Relaxed surfaces of AlTi2O5 (Cmc21)

Miller indices refer to the conventional cell with roughly a = 3.7 Å, b = 9.8 Å, c = 9.6 Å. A slab's termination, or an adsorbate's site, needn't be the most stable one. Unless it was free, the lattice is the bulk crystal's, which may come from another functional.

A (023) slab (16 Al, 80 O and 32 Ti atoms), relaxed in r2SCAN:
128
Lattice="3.6793 0 0 0 35.1345 0 0 0 25.3674" pbc="T T F"
O 0 15.979 7.468
O 1.84 33.546 7.469
O 1.84 10.383 7.901
O 0 27.95 7.902
O 0 12.69 8.032
O 1.84 30.257 8.032
O 1.84 6.57 8.208
O 0 24.137 8.208
O 0 0.618 8.338
Al 1.84 12.159 8.345
O 1.84 18.185 8.338
Al 0 29.727 8.345
Ti 0 17.478 8.533
Ti 1.84 35.046 8.533
Ti 1.84 8.776 8.627
Ti 0 26.343 8.628
Ti 0 6.099 8.74
Ti 0 14.616 8.702
Ti 1.84 23.667 8.74
Ti 1.84 32.184 8.702
O 0 8.318 8.944
O 1.84 25.885 8.944
O 1.84 14.128 8.966
O 0 31.695 8.966
O 0 4.136 9.121
O 1.84 21.703 9.121
Al 0 2.293 9.194
Al 1.84 19.86 9.194
O 1.84 1.967 9.315
O 0 19.534 9.315
O 0 16.292 9.893
O 1.84 33.859 9.893
O 1.84 11.852 10.107
O 0 29.419 10.107
O 0 6.411 10.61
O 1.84 8.69 10.646
O 1.84 23.978 10.61
O 0 26.257 10.646
Al 0 8.242 10.935
Al 1.84 25.809 10.935
O 0 14.032 11.002
O 1.84 31.599 11.002
O 0 2.317 11.056
Ti 0 4.587 11.096
O 1.84 19.884 11.056
Ti 1.84 22.154 11.097
Ti 1.84 13.478 11.178
Ti 0 31.045 11.178
Ti 1.84 1.984 11.523
Ti 0 19.552 11.523
O 1.84 4.244 11.585
Ti 1.84 10.701 11.584
O 0 21.811 11.585
Ti 0 28.268 11.584
O 0 10.116 11.67
Al 0 15.873 11.725
O 1.84 27.683 11.67
Al 1.84 33.441 11.725
O 1.84 0.14 11.981
O 1.84 15.473 12.045
O 0 17.707 11.981
O 0 33.04 12.045
O 0 7.8 12.704
O 1.84 12.307 12.663
O 1.84 25.367 12.704
O 0 29.874 12.663
O 0 4.634 13.322
O 1.84 22.201 13.323
O 1.84 2.399 13.386
O 0 19.966 13.386
Al 1.84 4.233 13.643
Al 0 21.8 13.643
O 1.84 9.99 13.697
O 0 27.558 13.697
Ti 1.84 0.555 13.844
Ti 0 9.405 13.784
O 0 15.862 13.783
Ti 0 18.122 13.844
Ti 1.84 26.973 13.784
O 1.84 33.429 13.783
Ti 0 6.628 14.189
Ti 1.84 24.196 14.19
O 0 0.222 14.312
Ti 1.84 15.519 14.271
O 1.84 17.789 14.312
Ti 0 33.086 14.271
O 1.84 6.074 14.365
Al 1.84 11.864 14.433
O 0 23.641 14.365
Al 0 29.431 14.433
O 0 11.416 14.721
O 1.84 28.983 14.721
O 1.84 13.695 14.758
O 0 31.262 14.758
O 0 8.254 15.26
O 1.84 25.821 15.26
O 1.84 3.814 15.474
O 0 21.381 15.475
O 1.84 0.572 16.052
O 0 18.139 16.053
Al 0 0.246 16.173
O 1.84 15.97 16.246
Al 1.84 17.813 16.173
O 0 33.537 16.246
O 0 5.978 16.402
O 1.84 11.788 16.423
O 1.84 23.546 16.402
O 0 29.356 16.423
Ti 1.84 14.007 16.628
Ti 0 31.574 16.628
Ti 1.84 5.49 16.665
Ti 0 11.33 16.74
Ti 0 23.057 16.665
Ti 1.84 28.897 16.74
Ti 1.84 2.628 16.834
Ti 0 20.195 16.834
O 0 1.921 17.03
Al 0 7.947 17.023
O 1.84 19.488 17.03
Al 1.84 25.514 17.023
O 0 13.536 17.16
O 1.84 31.104 17.16
O 1.84 7.416 17.335
O 0 24.983 17.335
O 0 9.723 17.466
O 1.84 27.29 17.466
O 1.84 4.127 17.899
O 0 21.694 17.899

A (110) slab (12 Al, 60 O and 24 Ti atoms), relaxed in r2SCAN:
96
Lattice="9.6908 0 0 0 10.4383 0 0 0 23.7759" pbc="T T F"
O 0.91 1.37 7.45
O 3.926 1.37 7.45
O 0.91 6.589 7.45
O 3.926 6.589 7.45
O 7.263 1.975 7.8
O 7.263 7.194 7.8
Ti 5.465 2.754 8.036
Ti 9.062 2.754 8.036
Ti 5.465 7.973 8.036
Ti 9.062 7.973 8.036
Al 2.418 2.33 8.073
Al 2.418 7.549 8.073
O 1.161 3.67 8.246
O 3.675 3.67 8.246
O 1.161 8.889 8.246
O 3.675 8.889 8.246
O 5.952 4.612 8.438
O 8.575 4.612 8.438
O 5.952 9.831 8.438
O 8.575 9.831 8.438
Ti 0.63 0.14 8.825
Ti 4.206 0.14 8.825
Ti 0.63 5.36 8.825
Ti 4.206 5.36 8.825
Al 7.263 0.512 9.063
Al 7.263 5.731 9.063
O 2.418 1.155 9.462
O 2.418 6.374 9.462
O 5.47 1.582 9.568
O 9.057 1.582 9.568
O 5.47 6.802 9.568
O 9.057 6.802 9.568
O 0.844 4.97 10.796
O 3.992 4.97 10.796
O 0.844 10.189 10.796
O 3.992 10.189 10.796
O 7.263 0.354 10.924
O 7.263 5.573 10.924
Al 2.418 0.815 11.317
Al 2.418 6.034 11.317
Ti 5.467 1.451 11.497
Ti 9.059 1.451 11.497
Ti 5.467 6.67 11.497
Ti 9.059 6.67 11.497
O 1.168 2.068 11.815
O 3.668 2.068 11.815
O 1.168 7.287 11.815
O 3.668 7.287 11.815
O 6.013 3.183 11.961
O 8.513 3.183 11.961
O 6.013 8.402 11.961
O 8.513 8.402 11.961
Ti 0.622 3.8 12.279
Ti 4.214 3.8 12.279
Ti 0.622 9.019 12.279
Ti 4.214 9.019 12.279
Al 7.263 4.436 12.459
Al 7.263 9.655 12.459
O 2.418 4.897 12.852
O 2.418 10.116 12.852
O 5.689 0.281 12.98
O 8.837 0.281 12.98
O 5.689 5.5 12.98
O 8.837 5.5 12.98
O 0.625 3.668 14.208
O 4.211 3.668 14.208
O 0.625 8.887 14.208
O 4.211 8.887 14.208
O 7.263 4.096 14.314
O 7.263 9.315 14.314
Al 2.418 4.739 14.713
Al 2.418 9.958 14.713
Ti 5.475 5.11 14.951
Ti 9.052 5.11 14.951
Ti 5.475 10.33 14.951
Ti 9.052 10.33 14.951
O 1.106 0.639 15.338
O 3.729 0.639 15.338
O 1.106 5.858 15.338
O 3.729 5.858 15.338
O 6.006 1.581 15.53
O 8.52 1.581 15.53
O 6.006 6.8 15.53
O 8.52 6.8 15.53
Ti 0.619 2.497 15.74
Ti 4.216 2.497 15.74
Al 7.263 2.921 15.703
Ti 0.619 7.716 15.74
Ti 4.216 7.716 15.74
Al 7.263 8.14 15.703
O 2.418 3.276 15.976
O 2.418 8.495 15.976
O 5.756 3.881 16.326
O 8.771 3.881 16.326
O 5.756 9.1 16.326
O 8.771 9.1 16.326

A (100) slab (12 Al, 60 O and 24 Ti atoms), relaxed in r2SCAN:
96
Lattice="9.6908 0 0 0 9.7684 0 0 0 23.8982" pbc="T T F"
O 5.98 0.412 7.221
O 8.547 0.412 7.221
O 1.134 9.356 7.221
O 3.701 9.356 7.221
O 2.418 2.24 7.324
O 5.693 2.832 7.336
O 8.834 2.832 7.335
O 0.848 6.936 7.335
O 3.988 6.936 7.336
O 7.263 7.529 7.324
Ti 0.634 1.398 7.409
Ti 4.202 1.398 7.409
Ti 5.479 8.371 7.409
Ti 9.048 8.371 7.409
Al 7.263 1.71 7.572
Al 2.418 8.058 7.572
Ti 5.519 3.624 9.068
Ti 9.008 3.624 9.068
O 1.147 4.289 9.075
O 3.689 4.288 9.075
O 5.992 5.48 9.075
O 8.534 5.48 9.075
Ti 0.673 6.145 9.068
Ti 4.162 6.145 9.068
O 0.78 1.76 9.219
O 4.056 1.759 9.219
Al 2.418 2.96 9.21
Al 7.263 6.808 9.21
O 5.625 8.009 9.219
O 8.901 8.009 9.219
O 7.263 2.327 9.255
O 2.418 7.441 9.255
O 2.418 2.472 11.024
O 5.644 3.118 10.986
O 8.882 3.119 10.986
O 0.799 6.65 10.986
O 4.037 6.65 10.986
O 7.263 7.296 11.024
O 6.008 0.573 11.064
O 8.519 0.573 11.063
Ti 0.639 1.23 11.094
Ti 4.197 1.23 11.095
Al 7.263 1.915 11.061
Al 2.418 7.853 11.061
Ti 5.484 8.538 11.095
Ti 9.042 8.538 11.094
O 1.162 9.196 11.063
O 3.674 9.196 11.064
Al 2.418 2.969 12.838
Ti 5.484 3.654 12.804
Ti 9.043 3.654 12.804
O 1.162 4.312 12.835
O 3.674 4.311 12.835
O 6.007 5.457 12.835
O 8.519 5.457 12.835
Ti 0.639 6.114 12.804
Ti 4.197 6.114 12.804
Al 7.263 6.799 12.838
O 0.799 1.766 12.912
O 4.037 1.766 12.913
O 7.263 2.412 12.874
O 2.418 7.356 12.874
O 5.644 8.003 12.913
O 8.882 8.002 12.912
O 2.418 2.557 14.643
O 7.263 7.212 14.643
Al 7.263 1.924 14.688
O 5.626 3.125 14.679
O 8.901 3.125 14.679
O 0.78 6.643 14.679
O 4.056 6.644 14.679
Al 2.418 7.844 14.688
O 5.992 0.596 14.823
O 8.535 0.596 14.823
Ti 0.674 1.261 14.83
Ti 4.162 1.261 14.83
Ti 5.519 8.508 14.83
Ti 9.007 8.508 14.83
O 1.146 9.172 14.823
O 3.689 9.173 14.823
Al 2.418 3.174 16.326
Al 7.263 6.594 16.326
Ti 5.479 3.487 16.489
Ti 9.048 3.487 16.489
Ti 0.633 6.282 16.489
Ti 4.202 6.282 16.489
O 0.848 2.052 16.562
O 3.988 2.052 16.563
O 7.264 2.645 16.574
O 2.418 7.124 16.574
O 5.693 7.716 16.563
O 8.833 7.717 16.562
O 1.134 4.472 16.678
O 3.701 4.472 16.677
O 5.98 5.296 16.677
O 8.547 5.296 16.678

A (011) slab (8 Al, 40 O and 16 Ti atoms), relaxed in r2SCAN:
64
Lattice="3.6793 0 0 0 13.7598 0 0 0 28.6671" pbc="T T F"
O 0 10.581 7.163
Ti 1.84 10.443 7.721
O 0 3 8.025
O 1.84 5.328 8.432
O 1.84 8.81 8.621
Ti 0 4.683 8.766
Al 1.84 7.063 9.086
O 0 13.707 9.204
O 0 6.779 9.265
O 1.84 11.501 9.294
Ti 0 1.946 9.518
Al 1.84 13.322 9.615
O 1.84 1.5 9.852
O 0 3.809 10.345
Ti 1.84 9.831 10.401
O 1.84 7.512 10.883
O 0 9.563 10.943
Ti 0 7.268 11.391
O 1.84 13.193 11.395
O 0 1.769 11.862
Ti 1.84 1.268 12.187
Al 0 3.741 12.215
O 0 5.586 12.201
O 1.84 3.394 12.556
O 1.84 10.269 12.577
Al 0 9.913 12.968
Ti 1.84 12.349 13.043
O 0 8.079 13.094
O 0 11.862 13.322
O 1.84 0.333 13.843
Ti 0 6.393 13.981
O 0 4.043 14.203
O 1.84 6.133 14.465
Ti 1.84 3.783 14.687
O 0 9.843 14.825
O 1.84 12.074 15.346
O 1.84 2.097 15.574
Ti 0 11.587 15.625
Al 1.84 0.263 15.7
O 0 6.782 16.111
O 0 13.667 16.092
O 1.84 4.591 16.466
Al 1.84 6.435 16.452
Ti 0 8.909 16.481
O 1.84 8.407 16.807
Ti 1.84 2.908 17.277
O 0 10.743 17.273
O 1.84 0.613 17.726
O 0 2.665 17.785
Ti 0 0.345 18.267
O 1.84 6.367 18.323
O 0 8.676 18.817
Ti 1.84 8.23 19.15
Al 0 10.614 19.052
O 1.84 3.397 19.403
O 0 12.434 19.374
O 1.84 10.229 19.464
Al 0 3.113 19.582
Ti 1.84 5.493 19.902
O 0 1.366 20.046
O 0 4.848 20.236
O 1.84 7.175 20.643
Ti 0 13.493 20.947
O 1.84 13.355 21.505
